Relaxed point defects in Sc2Co3Fe (R-3m)

Each is one defect in a periodic cell, named by the atoms that it adds and removes. Nearby atoms may have rearranged, and its site needn't be the most stable one. Unless it was free, the lattice is the bulk crystal's, which may come from another functional.

One Sc vacancy (Co24Fe8Sc15, net moment 43.1 μB), relaxed in r2SCAN:
47
Lattice="-4.9691 -2.8689 -7.8003 0 -5.7378 7.8003 -4.9691 2.8689 7.8003" pbc="T T T"
Co -3.731 -2.154 -5.857
Sc -4.969 -2.869 -0.928
Fe 0 0 0.001
Sc -4.969 -5.7 0.49
Sc -7.421 -1.453 0.49
Sc -2.517 -1.453 0.49
Co -7.442 -5.736 1.948
Co -2.496 -5.736 1.948
Co -8.688 -3.577 1.948
Co -6.197 -3.578 1.923
Co -3.741 -3.578 1.923
Co -1.25 -3.577 1.948
Co -4.969 -1.451 1.923
Co 0 -1.429 1.943
Co -6.216 0.706 1.948
Co -3.723 0.706 1.948
Co -1.238 0.715 1.943
Sc -4.969 -5.992 3.53
Sc -7.674 -1.307 3.53
Sc -2.265 -1.307 3.53
Fe -4.969 -2.869 3.902
Sc -7.427 -4.288 4.349
Sc -2.511 -4.288 4.349
Sc -4.969 -0.031 4.349
Co -6.252 -6.416 5.861
Co -3.686 -6.416 5.861
Co -4.969 -4.296 5.854
Co -8.682 -2.206 5.861
Co -6.205 -2.155 5.854
Co -3.733 -2.155 5.854
Co -1.256 -2.206 5.861
Co -7.4 0.015 5.861
Co -2.539 0.015 5.861
Sc -7.449 -4.3 7.334
Sc -2.49 -4.3 7.334
Sc -4.969 -0.006 7.334
Fe -4.969 -5.741 7.78
Fe -7.457 -1.433 7.78
Fe -2.481 -1.433 7.78
Sc -4.969 -2.869 8.269
Sc -4.969 -2.869 11.22
Fe -7.42 -4.284 11.706
Fe -2.518 -4.284 11.706
Fe -4.969 -0.038 11.706
Co -6.199 -3.579 13.649
Co -3.739 -3.579 13.649
Co -4.969 -1.449 13.649

One Fe vacancy (Co24Fe7Sc16, net moment 39 μB), relaxed in r2SCAN:
47
Lattice="-4.9691 -2.8689 -7.8003 0 -5.7378 7.8003 -4.9691 2.8689 7.8003" pbc="T T T"
Co -4.969 -4.244 -5.844
Co -6.16 -2.181 -5.844
Co -3.778 -2.181 -5.844
Fe -2.485 -1.434 -3.9
Sc -4.969 -2.869 -3.406
Co -3.732 -5.036 -1.944
Co -2.474 -2.857 -1.944
Co -6.227 -0.714 -1.944
Co -3.711 -0.714 -1.944
Sc -4.969 -2.869 -0.467
Fe -2.485 -4.303 0
Fe -4.969 0 0
Sc -4.969 -5.74 0.476
Sc -7.455 -1.433 0.476
Sc -2.483 -1.433 0.476
Co -2.495 -5.75 1.944
Co -6.214 -3.587 1.949
Co -3.724 -3.587 1.949
Co -1.237 -3.571 1.944
Co -4.969 -1.432 1.949
Co -6.227 0.714 1.944
Co -3.711 0.714 1.944
Sc -4.969 -5.733 3.432
Sc -7.449 -1.437 3.432
Sc -2.489 -1.437 3.432
Fe -4.969 -2.869 3.9
Fe 0 -2.869 3.9
Fe -2.485 1.434 3.9
Sc -7.449 -4.301 4.368
Sc -2.489 -4.301 4.368
Sc -4.969 -0.005 4.368
Co -4.969 -4.306 5.852
Co -6.214 -2.15 5.852
Co -3.724 -2.15 5.852
Co -1.237 -2.167 5.857
Co -2.495 0.012 5.857
Sc -7.455 -4.304 7.325
Sc -2.483 -4.304 7.325
Sc -4.969 0.002 7.325
Fe -2.485 -1.434 7.8
Sc -4.969 -2.869 8.267
Co -2.474 -2.881 9.744
Co -3.732 -0.702 9.744
Sc -4.969 -2.869 11.206
Co -6.16 -3.556 13.645
Co -3.778 -3.556 13.645
Co -4.969 -1.494 13.645

One Co vacancy (Co23Fe8Sc16, net moment 39.7 μB), relaxed in r2SCAN:
47
Lattice="-4.9691 -2.8689 -7.8003 0 -5.7378 7.8003 -4.9691 2.8689 7.8003" pbc="T T T"
Co -6.208 -2.155 -5.848
Co -3.727 -2.16 -5.833
Sc -4.987 -2.864 -3.431
Co -6.196 -5.029 -1.951
Co -3.694 -0.742 -1.95
Co -1.275 -0.742 -1.95
Sc -4.987 -2.873 -0.469
Sc -4.964 -5.737 0.466
Sc -7.454 -1.426 0.472
Sc -2.485 -1.421 0.467
Co -6.208 -3.583 1.948
Co -3.727 -3.577 1.933
Co -2.485 -5.738 1.95
Co -4.969 -1.434 1.95
Co 0 -1.434 1.95
Co -6.211 0.708 1.967
Co -3.731 0.714 1.952
Sc -4.964 -5.739 3.434
Sc -7.454 -1.447 3.434
Sc -2.485 -1.443 3.428
Fe -2.485 -7.147 3.887
Fe -9.934 -2.87 3.905
Fe -4.973 -2.87 3.905
Fe -2.485 1.433 3.902
Sc -7.454 -4.307 4.367
Sc -2.485 -4.306 4.366
Sc -4.951 0.005 4.369
Co -3.742 -2.16 5.85
Co -6.196 -6.447 5.851
Co -4.969 -4.303 5.85
Co 0 -4.303 5.85
Co -8.663 -2.127 5.85
Co -6.244 -2.127 5.85
Co -2.485 0 5.85
Sc -7.454 -4.301 7.335
Sc -2.485 -4.3 7.333
Sc -4.951 -0.005 7.331
Fe -4.965 -5.737 7.796
Fe -0.004 -5.737 7.796
Fe -7.454 -1.46 7.813
Fe -2.485 -1.433 7.798
Sc -4.974 -2.868 8.266
Co -6.211 -0.708 9.733
Co -3.731 -0.714 9.748
Co -2.485 -2.869 9.75
Sc -4.974 -2.87 11.235
Co -3.742 -3.578 13.651
